Relaxed structures from a DFT study of SiHF3 adsorbed on Rh(211)

They can include metastable forms and reference structures, such as a clean host or a free molecule. Learned potentials proposed many of the starting structures, and made any amorphous part.

A slab (F3HRh72Si), relaxed in rev-vdW-DF2 with the first 36 atoms held:
77
Lattice="10.4379 0 0 -2.0876 10.227 0 0 0 27.5" pbc="T T F"
Rh 9.394 0.852 6
Rh 7.307 2.557 6
Rh 5.219 4.261 6
Rh 3.131 5.966 6
Rh 1.044 7.67 6
Rh -1.044 9.375 6
Rh 3.479 0 6.778
Rh 1.392 1.704 6.778
Rh -0.696 3.409 6.778
Rh 7.654 5.114 6.778
Rh 5.567 6.818 6.778
Rh 3.479 8.523 6.778
Rh 5.915 0.852 7.556
Rh 3.827 2.557 7.556
Rh 1.74 4.261 7.556
Rh -0.348 5.966 7.556
Rh 8.002 7.67 7.556
Rh 5.915 9.375 7.556
Rh 0 0 8.334
Rh 8.35 1.704 8.334
Rh 6.263 3.409 8.334
Rh 4.175 5.114 8.334
Rh 2.088 6.818 8.334
Rh 0 8.523 8.334
Rh 2.436 0.852 9.112
Rh 0.348 2.557 9.112
Rh 8.698 4.261 9.112
Rh 6.611 5.966 9.112
Rh 4.523 7.67 9.112
Rh 2.436 9.375 9.112
Rh 6.959 0 9.89
Rh 4.871 1.704 9.89
Rh 2.783 3.409 9.89
Rh 0.696 5.114 9.89
Rh -1.392 6.818 9.89
Rh 6.959 8.523 9.89
Rh 9.383 0.838 10.657
Rh 7.295 2.543 10.657
Rh 5.208 4.248 10.657
Rh 3.12 5.952 10.657
Rh 1.032 7.656 10.657
Rh -1.056 9.36 10.658
Rh 1.372 1.68 11.394
Rh 9.722 3.384 11.393
Rh 7.635 5.089 11.393
Rh 5.547 6.794 11.393
Rh 3.459 8.498 11.393
Rh 1.372 10.203 11.394
Rh 5.913 0.849 12.176
Rh 3.825 2.554 12.176
Rh 1.737 4.258 12.176
Rh -0.352 5.964 12.177
Rh 8 7.667 12.182
Rh 5.914 9.371 12.177
Rh 8.349 1.702 13.041
Rh 6.261 3.406 13.041
Rh 4.173 5.111 13.041
Rh 2.085 6.816 13.041
Rh -0.002 8.521 13.04
Rh 8.349 10.225 13.04
Rh 2.427 0.842 13.693
Rh 0.34 2.545 13.692
Rh 8.69 4.248 13.691
Rh 6.6 5.953 13.691
Rh 4.512 7.66 13.691
Rh 2.426 9.364 13.692
Rh 4.834 1.66 14.413
Rh 2.747 3.364 14.413
Rh 0.662 5.065 14.411
Rh 9.013 6.77 14.416
Rh 6.918 8.481 14.416
Rh 4.831 10.184 14.411
F 6.044 5.28 16.957
F 8.44 6.181 17.322
F 6.448 7.808 17.321
Si 6.914 6.346 17.739
H 6.766 6.166 19.187

A slab (F3HRh72Si), relaxed in rev-vdW-DF2 with the first 36 atoms held:
77
Lattice="10.4379 0 0 -2.0876 10.227 0 0 0 27.5" pbc="T T F"
Rh 9.394 0.852 6
Rh 7.307 2.557 6
Rh 5.219 4.261 6
Rh 3.131 5.966 6
Rh 1.044 7.67 6
Rh -1.044 9.375 6
Rh 3.479 0 6.778
Rh 1.392 1.704 6.778
Rh -0.696 3.409 6.778
Rh 7.654 5.114 6.778
Rh 5.567 6.818 6.778
Rh 3.479 8.523 6.778
Rh 5.915 0.852 7.556
Rh 3.827 2.557 7.556
Rh 1.74 4.261 7.556
Rh -0.348 5.966 7.556
Rh 8.002 7.67 7.556
Rh 5.915 9.375 7.556
Rh 0 0 8.334
Rh 8.35 1.704 8.334
Rh 6.263 3.409 8.334
Rh 4.175 5.114 8.334
Rh 2.088 6.818 8.334
Rh 0 8.523 8.334
Rh 2.436 0.852 9.112
Rh 0.348 2.557 9.112
Rh 8.698 4.261 9.112
Rh 6.611 5.966 9.112
Rh 4.523 7.67 9.112
Rh 2.436 9.375 9.112
Rh 6.959 0 9.89
Rh 4.871 1.704 9.89
Rh 2.783 3.409 9.89
Rh 0.696 5.114 9.89
Rh -1.392 6.818 9.89
Rh 6.959 8.523 9.89
Rh 9.387 0.843 10.654
Rh 7.299 2.543 10.657
Rh 5.206 4.251 10.655
Rh 3.128 5.961 10.65
Rh 1.033 7.657 10.656
Rh -1.056 9.366 10.658
Rh 1.367 1.685 11.416
Rh 9.731 3.376 11.417
Rh 7.64 5.085 11.399
Rh 5.55 6.801 11.388
Rh 3.46 8.5 11.393
Rh 1.367 10.206 11.396
Rh 5.911 0.847 12.175
Rh 3.816 2.555 12.177
Rh 1.733 4.251 12.181
Rh -0.348 5.956 12.176
Rh 7.996 7.668 12.176
Rh 5.912 9.373 12.178
Rh 8.329 1.693 13.024
Rh 6.254 3.413 13.03
Rh 4.171 5.115 13.044
Rh 2.084 6.812 13.043
Rh -0.001 8.52 13.035
Rh 8.342 10.21 13.018
Rh 2.444 0.817 13.712
Rh 8.675 4.268 13.705
Rh 6.594 5.964 13.687
Rh 4.509 7.655 13.691
Rh 2.429 9.365 13.689
Rh 0.279 2.537 13.862
Rh 4.858 1.662 14.413
Rh 2.797 3.401 14.419
Rh 0.662 5.12 14.417
Rh 9.008 6.792 14.412
Rh 6.922 8.475 14.421
Rh 4.83 10.183 14.417
H 1.596 1.954 14.905
Si 9.714 2.328 15.92
F 8.297 3.062 16.211
F 9.435 0.808 16.394
F 0.218 2.921 17.083

A slab (F3HRh72Si), relaxed in rev-vdW-DF2 with the first 36 atoms held:
77
Lattice="10.4379 0 0 -2.0876 10.227 0 0 0 27.5" pbc="T T F"
Rh 9.394 0.852 6
Rh 7.307 2.557 6
Rh 5.219 4.261 6
Rh 3.131 5.966 6
Rh 1.044 7.67 6
Rh -1.044 9.375 6
Rh 3.479 0 6.778
Rh 1.392 1.704 6.778
Rh -0.696 3.409 6.778
Rh 7.654 5.114 6.778
Rh 5.567 6.818 6.778
Rh 3.479 8.523 6.778
Rh 5.915 0.852 7.556
Rh 3.827 2.557 7.556
Rh 1.74 4.261 7.556
Rh -0.348 5.966 7.556
Rh 8.002 7.67 7.556
Rh 5.915 9.375 7.556
Rh 0 0 8.334
Rh 8.35 1.704 8.334
Rh 6.263 3.409 8.334
Rh 4.175 5.114 8.334
Rh 2.088 6.818 8.334
Rh 0 8.523 8.334
Rh 2.436 0.852 9.112
Rh 0.348 2.557 9.112
Rh 8.698 4.261 9.112
Rh 6.611 5.966 9.112
Rh 4.523 7.67 9.112
Rh 2.436 9.375 9.112
Rh 6.959 0 9.89
Rh 4.871 1.704 9.89
Rh 2.783 3.409 9.89
Rh 0.696 5.114 9.89
Rh -1.392 6.818 9.89
Rh 6.959 8.523 9.89
Rh 9.383 0.839 10.657
Rh 7.295 2.543 10.657
Rh 5.207 4.247 10.658
Rh 3.12 5.952 10.657
Rh 1.033 7.656 10.657
Rh -1.055 9.361 10.657
Rh 1.372 1.68 11.393
Rh 9.722 3.385 11.393
Rh 7.634 5.089 11.394
Rh 5.547 6.793 11.394
Rh 3.46 8.498 11.393
Rh 1.372 10.203 11.393
Rh 5.911 0.85 12.177
Rh 3.825 2.554 12.182
Rh 1.739 4.257 12.177
Rh -0.35 5.963 12.176
Rh 8 7.667 12.176
Rh 5.912 9.372 12.176
Rh 8.348 1.702 13.041
Rh 6.261 3.408 13.04
Rh 4.174 5.112 13.04
Rh 2.086 6.815 13.041
Rh -0.002 8.52 13.041
Rh 8.348 10.224 13.041
Rh 2.425 0.84 13.691
Rh 0.337 2.546 13.691
Rh 8.688 4.251 13.692
Rh 6.602 5.956 13.693
Rh 4.515 7.659 13.692
Rh 2.427 9.361 13.691
Rh 4.838 1.657 14.416
Rh 2.743 3.368 14.416
Rh 0.655 5.071 14.411
Rh 9.01 6.774 14.413
Rh 6.922 8.478 14.413
Rh 4.837 10.179 14.411
F 1.857 0.188 16.964
F 4.266 1.062 17.313
F 2.294 2.713 17.313
Si 2.744 1.248 17.736
H 2.602 1.077 19.185

A slab (F3HRh72Si), relaxed in rev-vdW-DF2 with the first 36 atoms held:
77
Lattice="10.4379 0 0 -2.0876 10.227 0 0 0 27.5" pbc="T T F"
Rh 9.394 0.852 6
Rh 7.307 2.557 6
Rh 5.219 4.261 6
Rh 3.131 5.966 6
Rh 1.044 7.67 6
Rh -1.044 9.375 6
Rh 3.479 0 6.778
Rh 1.392 1.704 6.778
Rh -0.696 3.409 6.778
Rh 7.654 5.114 6.778
Rh 5.567 6.818 6.778
Rh 3.479 8.523 6.778
Rh 5.915 0.852 7.556
Rh 3.827 2.557 7.556
Rh 1.74 4.261 7.556
Rh -0.348 5.966 7.556
Rh 8.002 7.67 7.556
Rh 5.915 9.375 7.556
Rh 0 0 8.334
Rh 8.35 1.704 8.334
Rh 6.263 3.409 8.334
Rh 4.175 5.114 8.334
Rh 2.088 6.818 8.334
Rh 0 8.523 8.334
Rh 2.436 0.852 9.112
Rh 0.348 2.557 9.112
Rh 8.698 4.261 9.112
Rh 6.611 5.966 9.112
Rh 4.523 7.67 9.112
Rh 2.436 9.375 9.112
Rh 6.959 0 9.89
Rh 4.871 1.704 9.89
Rh 2.783 3.409 9.89
Rh 0.696 5.114 9.89
Rh -1.392 6.818 9.89
Rh 6.959 8.523 9.89
Rh 9.391 0.847 10.648
Rh 7.298 2.544 10.652
Rh 5.206 4.249 10.656
Rh 3.124 5.956 10.654
Rh 1.037 7.657 10.655
Rh -1.054 9.361 10.654
Rh 1.374 1.681 11.391
Rh 9.725 3.385 11.392
Rh 7.628 5.094 11.399
Rh 5.542 6.798 11.411
Rh 3.466 8.494 11.414
Rh 1.377 10.199 11.396
Rh 5.922 0.844 12.176
Rh 3.822 2.553 12.175
Rh 1.738 4.258 12.18
Rh -0.348 5.96 12.177
Rh 7.996 7.669 12.173
Rh 5.906 9.366 12.179
Rh 10.432 -0.001 13.04
Rh 8.349 1.697 13.042
Rh 6.268 3.4 13.031
Rh 4.178 5.089 13.023
Rh 2.058 6.794 13.032
Rh -0.011 8.53 13.031
Rh 2.425 0.843 13.69
Rh 0.338 2.539 13.691
Rh 8.695 4.245 13.687
Rh 6.619 5.942 13.702
Rh 2.414 9.402 13.726
Rh 4.533 7.623 13.865
Rh 4.838 1.679 14.412
Rh 2.75 3.363 14.419
Rh 0.647 5.052 14.426
Rh 9.027 6.777 14.41
H 2.833 7.72 14.432
Rh 6.966 8.499 14.414
Rh 4.852 10.222 14.422
Si 4.68 6.821 16.013
F 5.814 5.708 16.344
F 3.33 6.11 16.533
F 4.957 7.973 17.104

A slab (F3HRh72Si), relaxed in rev-vdW-DF2 with the first 36 atoms held:
77
Lattice="10.4379 0 0 -2.0876 10.227 0 0 0 27.5" pbc="T T F"
Rh 9.394 0.852 6
Rh 7.307 2.557 6
Rh 5.219 4.261 6
Rh 3.131 5.966 6
Rh 1.044 7.67 6
Rh -1.044 9.375 6
Rh 3.479 0 6.778
Rh 1.392 1.704 6.778
Rh -0.696 3.409 6.778
Rh 7.654 5.114 6.778
Rh 5.567 6.818 6.778
Rh 3.479 8.523 6.778
Rh 5.915 0.852 7.556
Rh 3.827 2.557 7.556
Rh 1.74 4.261 7.556
Rh -0.348 5.966 7.556
Rh 8.002 7.67 7.556
Rh 5.915 9.375 7.556
Rh 0 0 8.334
Rh 8.35 1.704 8.334
Rh 6.263 3.409 8.334
Rh 4.175 5.114 8.334
Rh 2.088 6.818 8.334
Rh 0 8.523 8.334
Rh 2.436 0.852 9.112
Rh 0.348 2.557 9.112
Rh 8.698 4.261 9.112
Rh 6.611 5.966 9.112
Rh 4.523 7.67 9.112
Rh 2.436 9.375 9.112
Rh 6.959 0 9.89
Rh 4.871 1.704 9.89
Rh 2.783 3.409 9.89
Rh 0.696 5.114 9.89
Rh -1.392 6.818 9.89
Rh 6.959 8.523 9.89
Rh 9.382 0.838 10.658
Rh 7.295 2.543 10.657
Rh 5.208 4.248 10.657
Rh 3.12 5.952 10.657
Rh 1.033 7.657 10.657
Rh -1.055 9.361 10.657
Rh 1.372 1.68 11.394
Rh 9.722 3.385 11.394
Rh 7.635 5.089 11.393
Rh 5.547 6.794 11.394
Rh 3.46 8.498 11.394
Rh 1.372 10.203 11.393
Rh 5.914 0.848 12.177
Rh 3.825 2.554 12.176
Rh 1.737 4.258 12.176
Rh -0.35 5.963 12.176
Rh 7.999 7.669 12.177
Rh 5.912 9.372 12.182
Rh 10.437 -0.001 13.04
Rh 8.35 1.703 13.04
Rh 6.261 3.406 13.041
Rh 4.173 5.111 13.041
Rh 2.085 6.816 13.041
Rh -0.002 8.521 13.041
Rh 2.426 0.842 13.693
Rh 0.34 2.547 13.693
Rh 8.69 4.25 13.693
Rh 6.603 5.953 13.691
Rh 4.513 7.658 13.692
Rh 2.424 9.364 13.691
Rh 4.831 1.662 14.411
Rh 2.747 3.365 14.413
Rh 0.66 5.069 14.413
Rh 9.012 6.77 14.411
Rh 6.927 8.475 14.416
Rh 4.831 10.186 14.416
F 4.009 7.037 16.986
F 6.407 7.941 17.329
F 4.415 9.568 17.326
Si 4.883 8.109 17.753
H 4.745 7.943 19.204
